Relaxed structures from a DFT study of the reaction O-SnMe3* + H2O → O-SnMe2(OH)* + CH4 (co-reactant's ligand exchange; following O-H* + SnMe4 → O-SnMe3* + CH4; the grafted Sn is bonded to one O of the surface) on amorphous InGaZnO4 with 6.9 OH per nm²

They can include metastable forms and reference structures, such as a clean host or a free molecule. Learned potentials proposed many of the starting structures, and made any amorphous part.

A slab (C2Ga12H20In12O56SnZn12), relaxed in r2SCAN+rVV10 with the first 49 atoms held:
115
Lattice="10.829 0 0 0.3179 10.7511 0 0 0 27.5" pbc="T T F"
H 6.159 1.301 6.038
H 9.985 6.903 6
O 6.706 1.677 6.732
H 1.832 8.44 6.737
O 10.09 6.826 6.95
O 8.868 9.608 7.05
H 6.772 5.285 7.134
O 2.513 8.651 7.381
H 3.297 10.146 7.561
Zn 3.717 7.121 7.902
Zn 6.086 3.032 8.03
O 6.423 4.947 7.963
O 2.601 5.678 8.016
In 7.698 0.346 8.124
Zn 0.766 6.134 8.088
Ga 9.493 8.29 8.071
O 3.888 10.652 8.162
O 5.386 7.717 8.442
O 4.489 2.702 9.114
O 0.259 7.92 9.051
O 1.716 3.176 9.243
Zn 1.709 9.127 9.236
Ga 4.83 9.322 9.173
O 7.258 2.042 9.269
In 2.622 1.39 9.402
H 9.552 5.044 9.396
O 10.501 5.272 9.447
O 8.415 7.617 9.45
O 6.345 10.305 9.376
In 3.377 4.463 9.578
In 6.727 6.307 9.645
O 9.246 10.39 9.787
O 0.994 0.127 9.881
O 3.435 8.628 10.243
In 5.629 1.426 10.6
O 8.09 4.944 10.619
O 4.987 5.459 10.582
Ga 10.218 0.599 10.681
O 9.913 2.411 10.734
Zn 8.079 2.971 10.749
In 10.23 7.105 10.838
In 7.68 9.351 10.783
In 0.573 3.853 10.89
O 3.678 0.929 11.12
O 2.184 5.177 11.183
Zn 4.381 7.154 11.381
O 6.286 7.765 11.385
O 6.467 2.804 11.964
Zn 2.419 8.978 11.968
O 0.57 8.496 11.88
O 6.573 0.061 11.986
O 1.524 2.342 12.128
Zn 5.626 4.523 12.21
O 10.396 5.561 12.224
Ga 8.674 4.981 12.434
O 9.982 0.343 12.529
O 8.761 8.327 12.458
Ga 2.923 1.219 12.879
O 3.295 7.308 12.911
Ga 7.113 7.541 13.069
Ga 10.295 9.341 13.077
O 8.981 3.339 13.203
O 4.074 4.364 13.338
In 2.263 5.431 13.268
O 7.173 5.709 13.251
O 3.052 10.111 13.329
In 10.803 2.166 13.518
In 6.472 1.185 13.647
O 4.441 1.663 13.945
O 5.991 8.424 14.222
Zn 4.081 8.601 14.154
O 1.698 1.363 14.497
O 1.013 4.037 14.584
Ga 4.77 3.377 14.716
O 10.829 9.588 14.83
O 1.294 6.562 14.879
O 6.645 2.853 14.97
Ga 8.421 3.271 14.976
H 6.224 5.52 15.049
Zn 1.914 10.326 15.204
O 7.676 10.701 15.152
H 1.846 7.248 15.311
O 9.689 1.996 15.396
O 5.403 5.252 15.492
O 8.377 7.814 15.504
Ga 7.023 9.068 15.608
Zn 9.193 0.223 15.748
O 9.103 4.802 15.717
O 2.892 8.683 15.746
Ga 0.233 5.26 15.822
In 1.925 2.627 16.109
Zn 10.332 8.338 16.203
O 3.882 3.36 16.372
Ga 8.523 6.32 16.571
H 3.343 8.748 16.594
O 1.655 0.734 17.049
O 10.321 6.619 17.009
O 1.016 4.203 17.237
O 6.132 8.799 17.194
O 9.987 9.945 17.345
Sn 5.21 4.682 17.406
H 0.867 0.585 17.585
H 6.29 2.256 17.631
O 7.041 6.175 17.668
H 6.662 7.082 17.698
H 6.005 9.596 17.715
H 2.919 5.958 17.881
H 0.503 4.134 18.046
H 7.517 3.474 18.085
H 9.356 9.853 18.062
C 6.479 3.164 18.199
H 4.299 7.043 18.239
C 3.891 6.041 18.365
H 6.264 3.011 19.256
H 3.794 5.814 19.425

A slab (C2Ga12H20In12O56SnZn12), relaxed in r2SCAN+rVV10 with the first 49 atoms held:
115
Lattice="10.829 0 0 0.3179 10.7511 0 0 0 27.5" pbc="T T F"
H 6.159 1.301 6.038
H 9.985 6.903 6
O 6.706 1.677 6.732
H 1.832 8.44 6.737
O 10.09 6.826 6.95
O 8.868 9.608 7.05
H 6.772 5.285 7.134
O 2.513 8.651 7.381
H 3.297 10.146 7.561
Zn 3.717 7.121 7.902
Zn 6.086 3.032 8.03
O 6.423 4.947 7.963
O 2.601 5.678 8.016
In 7.698 0.346 8.124
Zn 0.766 6.134 8.088
Ga 9.493 8.29 8.071
O 3.888 10.652 8.162
O 5.386 7.717 8.442
O 4.489 2.702 9.114
O 0.259 7.92 9.051
O 1.716 3.176 9.243
Zn 1.709 9.127 9.236
Ga 4.83 9.322 9.173
O 7.258 2.042 9.269
In 2.622 1.39 9.402
H 9.552 5.044 9.396
O 10.501 5.272 9.447
O 8.415 7.617 9.45
O 6.345 10.305 9.376
In 3.377 4.463 9.578
In 6.727 6.307 9.645
O 9.246 10.39 9.787
O 0.994 0.127 9.881
O 3.435 8.628 10.243
In 5.629 1.426 10.6
O 8.09 4.944 10.619
O 4.987 5.459 10.582
Ga 10.218 0.599 10.681
O 9.913 2.411 10.734
Zn 8.079 2.971 10.749
In 10.23 7.105 10.838
In 7.68 9.351 10.783
In 0.573 3.853 10.89
O 3.678 0.929 11.12
O 2.184 5.177 11.183
Zn 4.381 7.154 11.381
O 6.286 7.765 11.385
O 6.467 2.804 11.964
Zn 2.419 8.978 11.968
O 0.566 8.505 11.879
O 6.578 0.072 11.976
O 1.534 2.364 12.118
O 10.399 5.542 12.213
Zn 5.669 4.567 12.306
Ga 8.678 4.979 12.433
O 8.767 8.321 12.438
O 9.955 0.344 12.519
Ga 2.893 1.195 12.858
O 3.301 7.317 12.905
Ga 7.121 7.54 13.08
Ga 10.277 9.339 13.075
O 8.912 3.314 13.208
O 7.187 5.715 13.221
In 2.32 5.421 13.278
O 3.059 10.106 13.319
In 10.742 2.178 13.447
In 6.518 1.259 13.601
O 4.263 4.598 13.672
O 4.435 1.656 13.884
Zn 4.106 8.619 14.139
O 6.005 8.457 14.209
O 1.62 1.324 14.433
O 0.969 4.056 14.53
Ga 4.713 3.236 14.807
O 1.357 6.563 14.849
O 10.819 9.623 14.815
O 6.593 2.936 14.989
Ga 8.389 3.342 15.012
O 7.411 0.024 15.067
Zn 1.897 10.299 15.176
H 1.879 7.272 15.282
O 9.72 2.091 15.427
O 8.406 7.906 15.436
O 9.122 4.896 15.619
Ga 7.047 9.155 15.567
Zn 9.214 0.298 15.726
O 2.908 8.697 15.722
Ga 0.227 5.328 15.762
In 1.593 2.567 16.058
Zn 10.318 8.413 16.217
O 3.625 3.229 16.304
Ga 8.521 6.398 16.504
H 3.354 8.748 16.574
H 4.151 6.49 16.764
O 10.343 6.677 16.945
O 1.461 0.691 17.019
O 6.137 8.995 17.139
O 0.971 4.245 17.218
O 9.986 10.031 17.337
H 0.653 0.461 17.498
H 6.044 9.825 17.614
C 3.711 6.247 17.732
O 7.156 6.236 17.657
H 2.644 6.463 17.724
H 6.688 7.086 17.713
H 0.39 4.202 17.983
Sn 4.037 4.169 18.062
H 6.436 4.661 18.055
H 9.347 9.958 18.05
O 5.958 3.824 18.223
H 4.213 6.83 18.504
H 2.594 2.089 18.981
C 3.061 2.93 19.495
H 2.31 3.489 20.052
H 3.82 2.554 20.18

A slab (C2Ga12H20In12O56SnZn12), relaxed in r2SCAN+rVV10 with the first 49 atoms held:
115
Lattice="10.829 0 0 0.3179 10.7511 0 0 0 27.5" pbc="T T F"
H 6.159 1.301 6.038
H 9.985 6.903 6
O 6.706 1.677 6.732
H 1.832 8.44 6.737
O 10.09 6.826 6.95
O 8.868 9.608 7.05
H 6.772 5.285 7.134
O 2.513 8.651 7.381
H 3.297 10.146 7.561
Zn 3.717 7.121 7.902
Zn 6.086 3.032 8.03
O 6.423 4.947 7.963
O 2.601 5.678 8.016
In 7.698 0.346 8.124
Zn 0.766 6.134 8.088
Ga 9.493 8.29 8.071
O 3.888 10.652 8.162
O 5.386 7.717 8.442
O 4.489 2.702 9.114
O 0.259 7.92 9.051
O 1.716 3.176 9.243
Zn 1.709 9.127 9.236
Ga 4.83 9.322 9.173
O 7.258 2.042 9.269
In 2.622 1.39 9.402
H 9.552 5.044 9.396
O 10.501 5.272 9.447
O 8.415 7.617 9.45
O 6.345 10.305 9.376
In 3.377 4.463 9.578
In 6.727 6.307 9.645
O 9.246 10.39 9.787
O 0.994 0.127 9.881
O 3.435 8.628 10.243
In 5.629 1.426 10.6
O 8.09 4.944 10.619
O 4.987 5.459 10.582
Ga 10.218 0.599 10.681
O 9.913 2.411 10.734
Zn 8.079 2.971 10.749
In 10.23 7.105 10.838
In 7.68 9.351 10.783
In 0.573 3.853 10.89
O 3.678 0.929 11.12
O 2.184 5.177 11.183
Zn 4.381 7.154 11.381
O 6.286 7.765 11.385
O 6.467 2.804 11.964
Zn 2.419 8.978 11.968
O 0.567 8.5 11.883
O 6.584 0.073 11.975
O 1.534 2.355 12.12
O 10.405 5.547 12.216
Zn 5.682 4.578 12.279
Ga 8.684 4.984 12.433
O 8.766 8.327 12.444
O 9.972 0.348 12.525
Ga 2.891 1.193 12.855
O 3.291 7.319 12.903
Ga 7.119 7.544 13.083
Ga 10.284 9.344 13.077
O 8.913 3.304 13.173
O 7.186 5.717 13.214
In 2.293 5.429 13.282
O 3.036 10.113 13.323
In 10.768 2.186 13.477
In 6.54 1.251 13.602
O 4.257 4.611 13.629
O 4.452 1.644 13.862
Zn 4.088 8.624 14.138
O 5.989 8.461 14.199
O 1.66 1.355 14.469
O 0.973 4.053 14.526
Ga 4.727 3.243 14.727
O 10.818 9.616 14.824
O 1.374 6.539 14.907
O 6.596 2.938 15.015
Ga 8.398 3.34 14.972
O 7.384 0.028 15.102
Zn 1.893 10.319 15.195
H 1.877 7.27 15.323
O 9.686 2.067 15.396
O 8.373 7.903 15.444
O 9.116 4.911 15.532
Ga 7.018 9.15 15.571
Zn 9.208 0.282 15.737
O 2.911 8.713 15.732
Ga 0.206 5.302 15.792
In 1.697 2.597 16.099
Zn 10.29 8.394 16.213
O 3.744 3.267 16.294
Ga 8.479 6.36 16.474
H 4.288 6.537 16.565
H 3.38 8.791 16.57
O 10.289 6.663 16.946
O 1.559 0.697 17.032
O 6.081 8.988 17.129
O 0.756 4.107 17.196
O 9.979 10.013 17.341
O 7.017 6.082 17.492
H 0.772 0.508 17.56
C 3.913 6.282 17.556
H 2.827 6.372 17.582
H 6.591 6.946 17.604
H 5.999 9.816 17.608
H 6.516 2.714 17.655
Sn 4.394 4.262 17.939
H 1.196 4.332 18.03
H 9.343 9.936 18.056
H 4.366 6.942 18.293
C 6.103 3.167 18.557
H 6.828 3.844 19
O 2.819 3.777 19.079
H 5.802 2.395 19.265
H 2.838 2.892 19.453

A slab (C2Ga12H20In12O56SnZn12), relaxed in r2SCAN+rVV10 with the first 49 atoms held:
115
Lattice="10.829 0 0 0.3179 10.7511 0 0 0 27.5" pbc="T T F"
H 6.159 1.301 6.038
H 9.985 6.903 6
O 6.706 1.677 6.732
H 1.832 8.44 6.737
O 10.09 6.826 6.95
O 8.868 9.608 7.05
H 6.772 5.285 7.134
O 2.513 8.651 7.381
H 3.297 10.146 7.561
Zn 3.717 7.121 7.902
Zn 6.086 3.032 8.03
O 6.423 4.947 7.963
O 2.601 5.678 8.016
In 7.698 0.346 8.124
Zn 0.766 6.134 8.088
Ga 9.493 8.29 8.071
O 3.888 10.652 8.162
O 5.386 7.717 8.442
O 4.489 2.702 9.114
O 0.259 7.92 9.051
O 1.716 3.176 9.243
Zn 1.709 9.127 9.236
Ga 4.83 9.322 9.173
O 7.258 2.042 9.269
In 2.622 1.39 9.402
H 9.552 5.044 9.396
O 10.501 5.272 9.447
O 8.415 7.617 9.45
O 6.345 10.305 9.376
In 3.377 4.463 9.578
In 6.727 6.307 9.645
O 9.246 10.39 9.787
O 0.994 0.127 9.881
O 3.435 8.628 10.243
In 5.629 1.426 10.6
O 8.09 4.944 10.619
O 4.987 5.459 10.582
Ga 10.218 0.599 10.681
O 9.913 2.411 10.734
Zn 8.079 2.971 10.749
In 10.23 7.105 10.838
In 7.68 9.351 10.783
In 0.573 3.853 10.89
O 3.678 0.929 11.12
O 2.184 5.177 11.183
Zn 4.381 7.154 11.381
O 6.286 7.765 11.385
O 6.467 2.804 11.964
Zn 2.419 8.978 11.968
O 0.567 8.505 11.879
O 6.579 0.072 11.976
O 1.534 2.364 12.117
O 10.399 5.541 12.213
Zn 5.668 4.566 12.306
Ga 8.677 4.979 12.433
O 8.768 8.32 12.437
O 9.957 0.344 12.519
Ga 2.893 1.195 12.859
O 3.301 7.317 12.905
Ga 7.121 7.54 13.08
Ga 10.278 9.339 13.075
O 8.911 3.312 13.207
O 7.187 5.715 13.221
In 2.321 5.42 13.278
O 3.059 10.106 13.319
In 10.744 2.18 13.447
In 6.518 1.26 13.601
O 4.262 4.596 13.671
O 4.435 1.654 13.885
Zn 4.106 8.618 14.139
O 6.005 8.458 14.206
O 1.621 1.325 14.433
O 0.968 4.055 14.527
Ga 4.711 3.235 14.808
O 10.82 9.623 14.815
O 1.358 6.561 14.851
O 6.592 2.938 14.988
Ga 8.388 3.341 15.012
O 7.414 0.025 15.066
Zn 1.898 10.299 15.175
H 1.88 7.27 15.284
O 9.721 2.092 15.427
O 8.406 7.908 15.433
O 9.12 4.897 15.615
Ga 7.047 9.157 15.564
Zn 9.217 0.298 15.725
O 2.909 8.696 15.722
Ga 0.224 5.327 15.76
In 1.592 2.566 16.06
Zn 10.319 8.412 16.218
O 3.623 3.231 16.304
Ga 8.519 6.399 16.501
H 3.357 8.75 16.573
H 4.119 6.482 16.751
O 10.34 6.675 16.943
O 1.463 0.688 17.017
O 6.129 8.998 17.131
O 0.959 4.24 17.217
O 9.994 10.032 17.336
H 0.655 0.455 17.496
O 7.149 6.235 17.648
H 6.054 9.825 17.615
C 3.703 6.245 17.731
H 2.636 6.459 17.746
H 6.681 7.084 17.704
H 0.363 4.188 17.972
Sn 4.036 4.167 18.064
H 6.436 4.654 18.057
H 9.363 9.964 18.057
O 5.956 3.818 18.227
H 4.222 6.833 18.488
H 2.652 2.049 18.978
C 3.048 2.929 19.488
H 2.238 3.465 19.978
H 3.781 2.616 20.23

A slab (C2Ga12H20In12O56SnZn12), relaxed in r2SCAN+rVV10 with the first 49 atoms held:
115
Lattice="10.829 0 0 0.3179 10.7511 0 0 0 27.5" pbc="T T F"
H 6.159 1.301 6.038
H 9.985 6.903 6
O 6.706 1.677 6.732
H 1.832 8.44 6.737
O 10.09 6.826 6.95
O 8.868 9.608 7.05
H 6.772 5.285 7.134
O 2.513 8.651 7.381
H 3.297 10.146 7.561
Zn 3.717 7.121 7.902
Zn 6.086 3.032 8.03
O 6.423 4.947 7.963
O 2.601 5.678 8.016
In 7.698 0.346 8.124
Zn 0.766 6.134 8.088
Ga 9.493 8.29 8.071
O 3.888 10.652 8.162
O 5.386 7.717 8.442
O 4.489 2.702 9.114
O 0.259 7.92 9.051
O 1.716 3.176 9.243
Zn 1.709 9.127 9.236
Ga 4.83 9.322 9.173
O 7.258 2.042 9.269
In 2.622 1.39 9.402
H 9.552 5.044 9.396
O 10.501 5.272 9.447
O 8.415 7.617 9.45
O 6.345 10.305 9.376
In 3.377 4.463 9.578
In 6.727 6.307 9.645
O 9.246 10.39 9.787
O 0.994 0.127 9.881
O 3.435 8.628 10.243
In 5.629 1.426 10.6
O 8.09 4.944 10.619
O 4.987 5.459 10.582
Ga 10.218 0.599 10.681
O 9.913 2.411 10.734
Zn 8.079 2.971 10.749
In 10.23 7.105 10.838
In 7.68 9.351 10.783
In 0.573 3.853 10.89
O 3.678 0.929 11.12
O 2.184 5.177 11.183
Zn 4.381 7.154 11.381
O 6.286 7.765 11.385
O 6.467 2.804 11.964
Zn 2.419 8.978 11.968
O 0.569 8.502 11.881
O 6.585 0.076 11.967
O 1.528 2.356 12.127
O 10.403 5.541 12.214
Zn 5.671 4.574 12.297
Ga 8.676 4.989 12.433
O 8.771 8.322 12.432
O 9.965 0.341 12.521
Ga 2.889 1.198 12.852
O 3.298 7.326 12.905
Ga 7.124 7.558 13.103
Ga 10.277 9.334 13.077
O 8.912 3.306 13.177
O 7.179 5.724 13.214
In 2.294 5.449 13.274
O 3.033 10.114 13.327
In 10.744 2.171 13.456
In 6.515 1.245 13.598
O 4.241 4.61 13.658
O 4.437 1.66 13.849
Zn 4.098 8.618 14.149
O 5.993 8.514 14.188
O 1.62 1.34 14.471
O 0.999 4.078 14.53
Ga 4.712 3.248 14.759
O 1.287 6.612 14.817
O 10.815 9.625 14.821
O 6.585 2.938 14.994
Ga 8.386 3.346 14.974
O 7.396 0.036 15.075
Zn 1.892 10.293 15.138
H 1.831 7.283 15.279
O 9.702 2.094 15.415
O 8.364 7.897 15.377
O 9.117 4.917 15.523
Ga 7.021 9.163 15.596
Zn 9.203 0.3 15.723
Ga 0.192 5.354 15.747
O 2.902 8.706 15.737
In 1.639 2.631 16.06
Zn 10.257 8.41 16.211
O 3.742 3.108 16.339
Ga 8.45 6.379 16.448
H 3.355 8.758 16.586
O 10.264 6.675 16.934
O 1.528 0.758 17.087
O 0.926 4.269 17.179
O 6.274 8.982 17.224
O 9.93 10.028 17.337
H 7.104 1.839 17.366
O 7.053 6.036 17.507
H 5.682 9.72 17.459
H 3.231 0.296 17.606
H 0.725 0.533 17.578
H 6.571 6.866 17.648
O 4.201 0.378 17.713
H 6.93 3.558 17.872
Sn 4.569 2.304 18.01
H 0.42 4.268 17.996
H 9.223 9.931 17.982
C 6.677 2.522 18.099
H 7.014 2.267 19.104
H 3.048 4.095 19.328
H 2.307 2.476 19.434
C 3.238 3.038 19.506
H 3.667 2.9 20.498
